Relaxed structures: I4/mmm TaNi2(112) on P42/mnm CrO2(100)

2 cells of TaNi2(112) on 3 of CrO2(100), with [11-1] along [010]; the film is strained by −1.4% and −1.8% in the plane and +1.4% along its normal. The learned potential PET-MAD placed the film on the substrate, for up to three pairs of terminations. DFT then relaxed up to 6 Å on each side of the interface, with the rest of the substrate held and the rest of the film rigid, and the same atoms of each slab alone.

The interface (18 Cr, 24 Ni, 36 O and 12 Ta atoms), relaxed in r2SCAN+rVV10:
90
Lattice="0 4.4063 0 -8.7424 0 0 0 0 38.4" pbc="T T F"
O -5.828 1.333 6.81
O -2.914 1.333 6.81
O 0 1.333 6.81
Cr -7.285 2.203 7.68
Cr -4.371 2.203 7.68
Cr -1.457 2.203 7.68
O -5.828 3.073 8.549
O -2.914 3.073 8.549
O 0 3.073 8.549
O -7.285 0.87 9.013
O -4.371 0.87 9.013
O -1.457 0.87 9.013
Cr -5.828 0 9.883
Cr -2.914 0 9.883
Cr 0 0 9.883
O -7.285 3.537 10.752
O -4.371 3.537 10.752
O -1.457 3.537 10.752
O -5.828 1.333 11.216
O -2.914 1.333 11.216
O 0 1.333 11.216
Cr -7.285 2.203 12.086
Cr -4.371 2.203 12.086
Cr -1.457 2.203 12.086
O -5.828 3.073 12.956
O -2.914 3.073 12.956
O 0 3.073 12.956
O -7.285 0.87 13.419
O -4.371 0.87 13.419
O -1.457 0.87 13.419
Cr -5.827 4.397 14.268
Cr -2.917 4.397 14.27
Cr -0.002 4.402 14.266
O -7.284 3.53 15.133
O -4.371 3.522 15.143
O -1.459 3.529 15.133
O -5.827 1.31 15.656
O -2.918 1.31 15.655
O 0.001 1.31 15.659
Cr -7.282 2.221 16.437
Cr -1.462 2.22 16.44
Cr -4.372 2.209 16.463
O -5.841 3.079 17.356
O -2.902 3.077 17.357
O -0.001 3.112 17.355
O -4.372 0.923 18
O -7.269 0.981 17.964
O -1.475 0.981 17.965
Cr -0.001 0.031 18.523
Cr -5.827 4.364 18.614
Cr -2.918 4.363 18.618
O -4.37 3.422 19.649
O -7.432 3.746 19.889
O -1.315 3.746 19.887
Ni -6.593 0.474 21.238
Ni -2.155 0.475 21.238
Ta -0.003 3.413 21.384
Ta -4.374 3.423 21.522
Ni -6.521 2.486 22.561
Ni -2.227 2.487 22.561
Ni -4.374 1.189 22.709
Ni -0.003 1.195 22.68
Ta -6.565 0.235 23.667
Ta -2.184 0.235 23.668
Ni -0.003 3.358 24.024
Ni -4.374 3.431 24.182
Ni -6.582 2.448 25.059
Ni -2.167 2.449 25.059
Ta -4.374 1.242 25.512
Ta -0.003 1.22 25.506
Ni -6.556 0.201 26.334
Ni -2.193 0.201 26.334
Ni -4.375 3.417 26.826
Ni -0.003 3.417 26.826
Ta -6.56 2.351 27.535
Ta -2.188 2.351 27.535
Ni -4.375 1.166 28.082
Ni -0.004 1.166 28.082
Ni -6.562 0.184 28.959
Ni -2.191 0.184 28.959
Ta -4.377 3.352 29.435
Ta -0.006 3.352 29.435
Ni -6.564 2.361 30.3
Ni -2.193 2.361 30.3
Ni -4.38 1.098 30.644
Ni -0.009 1.098 30.644
Ta -6.566 0.115 31.422
Ta -2.195 0.115 31.422
Ni -4.383 3.216 31.809
Ni -0.011 3.216 31.809

The strained slab of I4/mmm TaNi2(112) alone (24 Ni and 12 Ta atoms), relaxed in r2SCAN+rVV10:
36
Lattice="0 4.4063 0 -8.7424 0 0 0 0 24" pbc="T T F"
Ni -6.556 0.216 6.722
Ni -2.184 0.216 6.722
Ta -8.741 3.315 7.087
Ta -4.37 3.315 7.088
Ni -6.556 2.356 7.885
Ni -2.184 2.356 7.885
Ni -8.741 1.082 8.22
Ni -4.37 1.083 8.221
Ta -6.556 0.088 9.089
Ta -2.184 0.088 9.089
Ni -8.741 3.253 9.543
Ni -4.37 3.253 9.543
Ni -6.555 2.294 10.466
Ni -2.184 2.294 10.466
Ta -8.741 1.097 10.979
Ta -4.37 1.097 10.979
Ni -6.555 0.06 11.761
Ni -2.184 0.06 11.761
Ni -8.741 3.282 12.268
Ni -4.37 3.282 12.268
Ta -6.555 2.216 12.977
Ta -2.184 2.216 12.977
Ni -4.371 1.031 13.524
Ni 0.001 1.031 13.524
Ni -6.557 0.048 14.401
Ni -2.186 0.048 14.401
Ta -4.373 3.216 14.878
Ta -0.002 3.216 14.878
Ni -6.559 2.226 15.742
Ni -2.188 2.226 15.742
Ni -4.376 0.963 16.086
Ni -0.005 0.963 16.086
Ta -6.561 4.386 16.864
Ta -2.19 4.386 16.864
Ni -4.378 3.081 17.251
Ni -0.007 3.081 17.251

The interface (18 Cr, 24 Ni, 36 O and 12 Ta atoms), relaxed in r2SCAN+rVV10:
90
Lattice="0 4.4063 0 -8.7424 0 0 0 0 38.4" pbc="T T F"
O -5.828 1.333 6.957
O -2.914 1.333 6.957
O 0 1.333 6.957
Cr -7.285 2.203 7.826
Cr -4.371 2.203 7.826
Cr -1.457 2.203 7.826
O -5.828 3.073 8.696
O -2.914 3.073 8.696
O 0 3.073 8.696
O -7.285 0.87 9.16
O -4.371 0.87 9.16
O -1.457 0.87 9.16
Cr -5.828 0 10.03
Cr -2.914 0 10.03
Cr 0 0 10.03
O -7.285 3.537 10.899
O -4.371 3.537 10.899
O -1.457 3.537 10.899
O -5.828 1.333 11.363
O -2.914 1.333 11.363
O 0 1.333 11.363
Cr -7.285 2.203 12.233
Cr -4.371 2.203 12.233
Cr -1.457 2.203 12.233
O -5.828 3.073 13.102
O -2.914 3.073 13.102
O 0 3.073 13.102
O -7.285 0.87 13.566
O -4.371 0.87 13.566
O -1.457 0.87 13.566
Cr -8.735 4.401 14.408
Cr -5.828 4.399 14.419
Cr -2.921 4.401 14.408
O -7.282 3.528 15.293
O -4.375 3.528 15.294
O -1.457 3.508 15.26
O -5.828 1.317 15.789
O -2.888 1.29 15.818
O -0.026 1.291 15.821
Cr -7.293 2.212 16.593
Cr -4.362 2.209 16.592
Cr -1.458 2.263 16.558
O -2.889 3.095 17.476
O -0.028 3.1 17.474
O -5.824 3.02 17.588
O -7.288 0.943 18.073
O -4.364 0.936 18.072
O -1.465 1.112 18.457
Cr -5.826 0.055 18.725
Cr -2.998 4.339 18.809
Cr -8.662 4.352 18.802
O -7.302 3.382 19.833
O -4.361 3.373 19.898
O -1.456 3.525 19.884
Ta -1.469 1.672 20.419
Ta -5.867 2.303 20.537
Ni -7.978 0.734 21.213
Ni -3.736 0.709 21.177
Ni -1.479 3.971 21.924
Ni -5.856 4.253 22.132
Ta -8.057 2.839 22.498
Ta -3.654 2.831 22.462
Ni -1.489 1.775 23.221
Ni -5.852 1.92 23.275
Ni -8.021 0.625 23.743
Ni -3.692 0.615 23.715
Ta -1.49 3.974 24.483
Ta -5.852 4.039 24.56
Ni -8.037 2.791 25.009
Ni -3.678 2.779 24.986
Ni -1.487 1.776 25.832
Ni -5.855 1.815 25.875
Ta -8.043 0.619 26.399
Ta -3.671 0.619 26.399
Ni -5.861 3.953 27.179
Ni -1.489 3.953 27.179
Ni -8.048 2.751 27.658
Ni -3.677 2.751 27.658
Ta -5.858 1.723 28.429
Ta -1.487 1.723 28.429
Ni -8.042 0.497 28.867
Ni -3.671 0.497 28.867
Ni -5.859 3.97 29.88
Ni -1.488 3.97 29.88
Ta -8.046 2.75 30.235
Ta -3.674 2.75 30.235
Ni -5.867 1.686 30.927
Ni -1.496 1.686 30.927
Ni -8.059 0.517 31.31
Ni -3.688 0.517 31.31

The strained slab of I4/mmm TaNi2(112) alone (24 Ni and 12 Ta atoms), relaxed in r2SCAN+rVV10:
36
Lattice="0 4.4063 0 -8.7424 0 0 0 0 24" pbc="T T F"
Ta -5.827 2.003 6.694
Ta -1.455 2.003 6.694
Ni -8.012 0.951 7.16
Ni -3.641 0.951 7.16
Ni -5.827 4.218 7.823
Ni -1.456 4.218 7.823
Ta -8.012 3.074 8.421
Ta -3.641 3.074 8.421
Ni -5.826 1.976 9.158
Ni -1.455 1.976 9.158
Ni -8.012 0.826 9.728
Ni -3.64 0.826 9.728
Ta -5.826 4.162 10.473
Ta -1.455 4.162 10.473
Ni -8.011 2.99 10.992
Ni -3.64 2.99 10.992
Ni -5.826 1.959 11.781
Ni -1.454 1.959 11.781
Ta -8.012 0.788 12.35
Ta -3.641 0.788 12.35
Ni -5.83 4.122 13.13
Ni -1.459 4.122 13.13
Ni -8.018 2.92 13.608
Ni -3.646 2.92 13.608
Ta -5.827 1.892 14.379
Ta -1.456 1.892 14.379
Ni -8.011 0.665 14.817
Ni -3.64 0.665 14.817
Ni -5.828 4.139 15.831
Ni -1.457 4.139 15.831
Ta -8.015 2.918 16.185
Ta -3.644 2.918 16.185
Ni -5.836 1.855 16.877
Ni -1.465 1.855 16.877
Ni -8.029 0.686 17.26
Ni -3.657 0.686 17.26

The interface (18 Cr, 24 Ni, 36 O and 12 Ta atoms), relaxed in r2SCAN+rVV10:
90
Lattice="0 4.4063 0 -8.7424 0 0 0 0 38.4" pbc="T T F"
O -5.828 1.333 7.025
O -2.914 1.333 7.025
O 0 1.333 7.025
Cr -7.285 2.203 7.895
Cr -4.371 2.203 7.895
Cr -1.457 2.203 7.895
O -5.828 3.073 8.765
O -2.914 3.073 8.765
O 0 3.073 8.765
O -7.285 0.87 9.228
O -4.371 0.87 9.228
O -1.457 0.87 9.228
Cr -5.828 0 10.098
Cr -2.914 0 10.098
Cr 0 0 10.098
O -7.285 3.537 10.968
O -4.371 3.537 10.968
O -1.457 3.537 10.968
O -5.828 1.333 11.432
O -2.914 1.333 11.432
O 0 1.333 11.432
Cr -7.285 2.203 12.301
Cr -4.371 2.203 12.301
Cr -1.457 2.203 12.301
O -5.828 3.073 13.171
O -2.914 3.073 13.171
O 0 3.073 13.171
O -7.285 0.87 13.635
O -4.371 0.87 13.635
O -1.457 0.87 13.635
Cr -8.74 4.4 14.478
Cr -5.826 4.393 14.488
Cr -2.918 4.397 14.478
O -7.277 3.506 15.335
O -4.372 3.503 15.348
O -1.463 3.52 15.32
O -8.733 1.288 15.89
O -5.814 1.281 15.922
O -2.936 1.288 15.893
Cr -1.475 2.225 16.618
Cr -7.268 2.223 16.66
Cr -4.371 2.239 16.689
O -2.897 3.123 17.55
O -0.003 3.15 17.49
O -5.829 3.119 17.565
O -1.464 1.03 18.162
O -4.357 1.004 18.424
O -7.289 1.051 18.375
Cr -0.048 4.403 18.703
Cr -2.833 4.379 18.869
Cr -5.837 4.304 18.961
O -7.46 3.449 19.814
O -4.263 3.374 19.876
Ni -7.548 1.66 20.226
O -1.199 3.928 20.156
Ni -4.274 1.554 20.306
Ni -1.971 0.806 21.394
Ni -6.096 0.71 21.607
Ta -8.421 3.781 21.591
Ta -4.034 3.725 21.796
Ni -8.377 1.546 22.835
Ni -6.214 2.835 22.766
Ni -1.833 2.83 22.801
Ni -3.988 1.533 22.981
Ta -6.204 0.549 23.925
Ta -1.792 0.58 23.872
Ni -8.38 3.723 24.292
Ni -3.978 3.766 24.448
Ni -6.198 2.752 25.267
Ni -1.792 2.76 25.27
Ta -8.371 1.575 25.763
Ta -3.99 1.585 25.775
Ni -6.178 0.492 26.476
Ni -1.806 0.492 26.476
Ni -8.365 3.788 27.148
Ni -3.994 3.788 27.148
Ta -6.182 2.67 27.764
Ta -1.811 2.67 27.764
Ni -8.373 1.552 28.414
Ni -4.002 1.552 28.414
Ni -6.188 0.445 29.093
Ni -1.817 0.445 29.093
Ta -8.369 3.721 29.757
Ta -3.998 3.721 29.757
Ni -6.184 2.614 30.431
Ni -1.813 2.614 30.431
Ni -8.371 1.434 30.991
Ni -3.999 1.434 30.991
Ta -6.185 0.405 31.544
Ta -1.814 0.405 31.544

The strained slab of I4/mmm TaNi2(112) alone (24 Ni and 12 Ta atoms), relaxed in r2SCAN+rVV10:
36
Lattice="0 4.4063 0 -8.7424 0 0 0 0 24" pbc="T T F"
Ni -8.037 1.983 6.682
Ni -3.665 1.983 6.682
Ni -5.851 0.836 7.089
Ni -1.48 0.837 7.089
Ta -8.037 4.157 7.748
Ta -3.665 4.157 7.748
Ni -5.851 2.953 8.098
Ni -1.48 2.954 8.097
Ni -8.037 2.003 9.105
Ni -3.665 2.003 9.105
Ta -5.851 0.77 9.558
Ta -1.48 0.77 9.558
Ni -8.037 4.146 10.333
Ni -3.665 4.146 10.333
Ni -5.851 2.951 10.818
Ni -1.48 2.951 10.818
Ta -8.037 1.887 11.601
Ta -3.665 1.887 11.601
Ni -5.849 0.749 12.226
Ni -1.478 0.749 12.226
Ni -8.036 4.045 12.898
Ni -3.665 4.045 12.898
Ta -5.854 2.928 13.515
Ta -1.483 2.928 13.515
Ni -8.045 1.809 14.164
Ni -3.673 1.809 14.164
Ni -5.859 0.703 14.844
Ni -1.488 0.703 14.844
Ta -8.041 3.978 15.507
Ta -3.67 3.978 15.507
Ni -5.856 2.871 16.182
Ni -1.484 2.871 16.182
Ni -8.042 1.691 16.742
Ni -3.671 1.691 16.742
Ta -5.857 0.662 17.294
Ta -1.486 0.662 17.294
